Relaxed structures from a DFT study of Ca on Al's site next to interstitial H in Al2O3 (R-3c)

They can include metastable forms, forms that only their symmetry keeps from distorting, and reference structures, such as a clean host or a free molecule. Many lattices were held, and may come from another functional. Learned potentials proposed many of the starting structures, and made any amorphous part.

A supercell with the defect (31 Al, 1 Ca, 1 H and 48 O atoms), relaxed in r2SCAN:
81
Lattice="4.7596 8.2438 0 9.5191 0 0 4.7596 -2.7479 -8.6642" pbc="T T T"
Al 14.285 -0.024 -8.484
Al 9.5 0.013 -8.435
Al 11.915 4.111 -8.409
Al 16.665 4.13 -8.423
O 5.682 -1.367 -7.598
O 10.433 -1.377 -7.626
O 7.861 -0.115 -7.592
O 12.649 -0.071 -7.556
O 10.206 1.508 -7.607
O 15.027 1.47 -7.613
O 12.834 2.722 -7.562
O 8.052 2.77 -7.574
O 10.235 4.038 -7.619
O 15.019 4.019 -7.583
O 12.627 5.613 -7.592
O 17.379 5.623 -7.57
Al 7.152 1.374 -6.743
Al 11.778 1.404 -6.736
Al 9.523 5.508 -6.745
Al 14.281 5.522 -6.745
Al 7.142 -1.376 -6.267
Al 11.895 -1.374 -6.254
H 13.746 0.686 -6.315
Al 9.503 2.778 -6.264
Al 14.327 2.826 -6.303
O 11.095 0.081 -5.532
O 13.536 1.258 -5.545
O 11.178 2.717 -5.525
O 4.05 -1.488 -5.42
O 8.791 -1.487 -5.438
O 6.414 0.098 -5.42
O 8.575 1.385 -5.439
O 6.407 2.642 -5.422
O 8.784 4.241 -5.415
O 13.57 4.247 -5.44
O 10.979 5.497 -5.437
O 15.741 5.5 -5.419
Al 9.491 0.007 -4.593
Al 7.135 4.127 -4.566
Al 11.922 4.138 -4.594
Al 4.858 -0.126 -4.444
Al 7.14 1.37 -4.091
Al 9.533 5.454 -4.091
Al 14.284 5.513 -4.089
Ca 11.901 1.344 -3.848
O 7.99 -0.038 -3.266
O 10.459 4.088 -3.27
O 12.642 5.451 -3.268
O 15.028 7.001 -3.264
O 3.486 -0.263 -3.174
O 5.48 1.249 -3.249
O 9.95 1.249 -3.215
O 7.828 2.865 -3.248
O 12.78 3.104 -3.231
O 5.707 4.154 -3.244
O 7.89 5.346 -3.237
O 10.326 6.892 -3.238
Al 4.805 2.779 -2.398
Al 9.473 2.764 -2.42
Al 7.147 6.812 -2.384
Al 11.918 6.858 -2.4
Al 4.764 -0.048 -1.863
Al 9.479 0.013 -1.935
Al 7.14 4.12 -1.931
Al 11.941 4.145 -1.942
O 1.663 -0.101 -1.126
O 6.411 -0.123 -1.068
O 4.017 1.487 -1.113
O 10.989 2.726 -1.134
O 6.22 2.754 -1.08
O 8.797 3.999 -1.095
O 6.42 5.603 -1.077
O 11.185 5.595 -1.074
O 13.356 6.88 -1.08
O 8.756 1.487 -1.039
O 4.046 4.03 -1.047
O 8.61 6.834 -1.01
Al 2.378 1.367 -0.249
Al 7.121 1.372 -0.228
Al 4.759 5.515 -0.239
Al 9.535 5.467 -0.244

A supercell with the defect (31 Al, 1 Ca, 1 H and 48 O atoms), relaxed in HSE06:
81
Lattice="4.7596 8.2438 0 9.5191 0 0 4.7596 -2.7479 -8.6642" pbc="T T T"
Al 14.286 -0.024 -8.483
Al 9.499 0.012 -8.434
Al 11.915 4.112 -8.408
Al 16.665 4.131 -8.423
O 5.683 -1.367 -7.597
O 10.434 -1.377 -7.626
O 7.861 -0.115 -7.591
O 12.649 -0.07 -7.555
O 10.204 1.509 -7.609
O 15.027 1.471 -7.613
O 12.835 2.721 -7.562
O 8.052 2.771 -7.574
O 10.235 4.038 -7.619
O 15.019 4.019 -7.583
O 12.627 5.612 -7.59
O 17.379 5.624 -7.57
Al 7.152 1.374 -6.744
Al 11.775 1.405 -6.743
Al 9.522 5.509 -6.746
Al 14.281 5.522 -6.745
Al 7.142 -1.376 -6.265
Al 11.895 -1.374 -6.253
H 13.737 0.684 -6.316
Al 9.502 2.779 -6.263
Al 14.328 2.826 -6.304
O 11.094 0.082 -5.535
O 13.539 1.256 -5.547
O 11.177 2.717 -5.528
O 4.05 -1.488 -5.419
O 8.791 -1.488 -5.438
O 6.416 0.097 -5.419
O 8.575 1.386 -5.438
O 6.408 2.642 -5.422
O 8.784 4.243 -5.415
O 13.57 4.246 -5.439
O 10.979 5.497 -5.436
O 15.741 5.5 -5.419
Al 9.489 0.007 -4.594
Al 7.135 4.127 -4.567
Al 11.922 4.14 -4.595
Al 4.861 -0.128 -4.442
Al 7.141 1.37 -4.09
Al 9.532 5.453 -4.09
Al 14.284 5.513 -4.087
Ca 11.902 1.343 -3.861
O 7.992 -0.037 -3.267
O 10.459 4.088 -3.27
O 12.643 5.45 -3.268
O 15.029 7.001 -3.264
O 3.487 -0.259 -3.17
O 5.481 1.249 -3.249
O 9.954 1.248 -3.212
O 7.828 2.865 -3.248
O 12.777 3.102 -3.228
O 5.707 4.154 -3.245
O 7.89 5.346 -3.237
O 10.325 6.891 -3.238
Al 4.805 2.78 -2.398
Al 9.473 2.763 -2.42
Al 7.148 6.812 -2.384
Al 11.919 6.857 -2.402
Al 4.763 -0.047 -1.859
Al 9.48 0.014 -1.933
Al 7.141 4.12 -1.93
Al 11.941 4.143 -1.94
O 1.663 -0.103 -1.123
O 6.411 -0.124 -1.068
O 4.019 1.488 -1.11
O 10.988 2.726 -1.132
O 6.22 2.754 -1.08
O 8.797 3.998 -1.096
O 6.42 5.603 -1.077
O 11.186 5.595 -1.074
O 13.356 6.881 -1.08
O 8.756 1.488 -1.039
O 4.046 4.03 -1.047
O 8.61 6.833 -1.009
Al 2.377 1.367 -0.249
Al 7.12 1.372 -0.23
Al 4.758 5.516 -0.24
Al 9.536 5.467 -0.246

A supercell with the defect (31 Al, 1 Ca, 1 H and 48 O atoms), relaxed in PBEsol:
81
Lattice="4.7596 8.2438 0 9.5191 0 0 4.7596 -2.7479 -8.6642" pbc="T T T"
Al 14.294 -0.021 -8.482
Al 9.502 0.011 -8.431
Al 11.913 4.112 -8.406
Al 16.665 4.131 -8.42
O 5.685 -1.367 -7.598
O 10.439 -1.377 -7.623
O 7.861 -0.117 -7.592
O 10.202 1.51 -7.606
O 15.028 1.474 -7.614
O 12.835 2.721 -7.563
O 8.053 2.771 -7.573
O 10.233 4.037 -7.618
O 15.018 4.018 -7.584
O 12.628 5.614 -7.591
O 17.38 5.627 -7.57
O 12.659 -0.066 -7.546
Al 7.151 1.373 -6.744
Al 11.775 1.41 -6.736
Al 9.523 5.509 -6.746
Al 14.282 5.518 -6.746
Al 7.143 -1.376 -6.264
H 13.686 0.647 -6.339
Al 9.501 2.779 -6.26
Al 14.325 2.815 -6.3
Al 11.894 -1.375 -6.249
O 11.095 0.086 -5.531
O 13.531 1.249 -5.548
O 11.178 2.718 -5.522
O 4.05 -1.488 -5.42
O 8.793 -1.49 -5.437
O 6.418 0.1 -5.42
O 8.575 1.386 -5.438
O 6.408 2.639 -5.419
O 8.784 4.245 -5.415
O 13.571 4.245 -5.44
O 10.977 5.499 -5.435
O 15.74 5.498 -5.418
Al 9.492 0.006 -4.595
Al 7.135 4.126 -4.567
Al 11.922 4.14 -4.595
Al 4.857 -0.119 -4.451
Al 7.142 1.37 -4.089
Al 9.532 5.458 -4.087
Al 14.283 5.511 -4.086
Ca 11.902 1.345 -3.858
O 7.996 -0.037 -3.267
O 10.461 4.091 -3.268
O 12.64 5.449 -3.268
O 15.026 7.002 -3.263
O 3.482 -0.256 -3.181
O 5.481 1.249 -3.248
O 9.958 1.251 -3.22
O 7.828 2.866 -3.247
O 12.779 3.1 -3.237
O 5.708 4.154 -3.242
O 7.889 5.346 -3.236
O 10.323 6.898 -3.234
Al 4.805 2.777 -2.398
Al 9.476 2.766 -2.422
Al 7.146 6.815 -2.385
Al 11.919 6.859 -2.399
Al 4.766 -0.048 -1.866
Al 9.482 0.014 -1.934
Al 7.142 4.121 -1.926
Al 11.941 4.144 -1.941
O 1.663 -0.104 -1.124
O 6.415 -0.124 -1.069
O 4.022 1.488 -1.112
O 10.99 2.727 -1.134
O 6.223 2.754 -1.074
O 8.8 3.999 -1.094
O 6.42 5.604 -1.074
O 11.188 5.597 -1.073
O 13.356 6.881 -1.079
O 8.761 1.49 -1.041
O 4.047 4.026 -1.049
O 8.607 6.836 -1.014
Al 2.381 1.366 -0.251
Al 7.125 1.371 -0.231
Al 4.757 5.515 -0.241
Al 9.536 5.471 -0.246

A supercell with the defect (31 Al, 1 Ca, 1 H and 48 O atoms), relaxed in RPBE:
81
Lattice="4.7596 8.2438 0 9.5191 0 0 4.7596 -2.7479 -8.6642" pbc="T T T"
Al 14.288 -0.023 -8.481
Al 9.5 0.012 -8.432
Al 11.914 4.11 -8.406
Al 16.666 4.131 -8.42
O 5.68 -1.368 -7.599
O 10.431 -1.377 -7.624
O 7.862 -0.113 -7.594
O 12.651 -0.067 -7.555
O 10.206 1.505 -7.606
O 15.03 1.468 -7.614
O 12.832 2.72 -7.562
O 8.049 2.771 -7.573
O 10.237 4.041 -7.618
O 15.02 4.022 -7.584
O 12.629 5.61 -7.593
O 17.381 5.622 -7.57
Al 7.152 1.374 -6.745
Al 11.779 1.405 -6.733
Al 9.522 5.508 -6.746
Al 14.282 5.521 -6.747
Al 7.142 -1.376 -6.265
H 13.731 0.678 -6.324
Al 9.504 2.777 -6.259
Al 14.325 2.823 -6.301
Al 11.895 -1.373 -6.249
O 11.096 0.082 -5.527
O 13.534 1.256 -5.543
O 11.179 2.717 -5.519
O 4.048 -1.486 -5.421
O 8.79 -1.485 -5.438
O 6.414 0.096 -5.422
O 8.578 1.385 -5.44
O 6.405 2.643 -5.42
O 8.782 4.239 -5.415
O 13.568 4.245 -5.441
O 10.981 5.498 -5.436
O 15.744 5.499 -5.418
Al 9.491 0.007 -4.596
Al 7.135 4.126 -4.567
Al 11.922 4.139 -4.596
Al 4.857 -0.124 -4.448
Al 7.141 1.369 -4.089
Al 9.532 5.455 -4.088
Al 14.283 5.513 -4.087
Ca 11.9 1.345 -3.84
O 7.989 -0.039 -3.268
O 10.458 4.088 -3.269
O 12.642 5.453 -3.268
O 15.029 7 -3.264
O 3.48 -0.263 -3.183
O 5.481 1.251 -3.249
O 9.95 1.254 -3.223
O 7.827 2.863 -3.247
O 12.786 3.101 -3.24
O 5.705 4.156 -3.242
O 7.892 5.348 -3.236
O 10.325 6.891 -3.234
Al 4.808 2.777 -2.399
Al 9.473 2.767 -2.421
Al 7.145 6.812 -2.385
Al 11.919 6.858 -2.397
Al 4.765 -0.049 -1.865
Al 9.48 0.014 -1.935
Al 7.141 4.121 -1.927
Al 11.942 4.143 -1.943
O 1.661 -0.099 -1.128
O 6.412 -0.12 -1.069
O 4.016 1.485 -1.117
O 10.994 2.725 -1.139
O 6.225 2.753 -1.077
O 8.797 4.002 -1.094
O 6.418 5.6 -1.074
O 11.186 5.592 -1.073
O 13.36 6.881 -1.079
O 8.757 1.485 -1.041
O 4.044 4.03 -1.049
O 8.611 6.835 -1.012
Al 2.379 1.366 -0.251
Al 7.123 1.372 -0.229
Al 4.757 5.515 -0.24
Al 9.537 5.469 -0.246
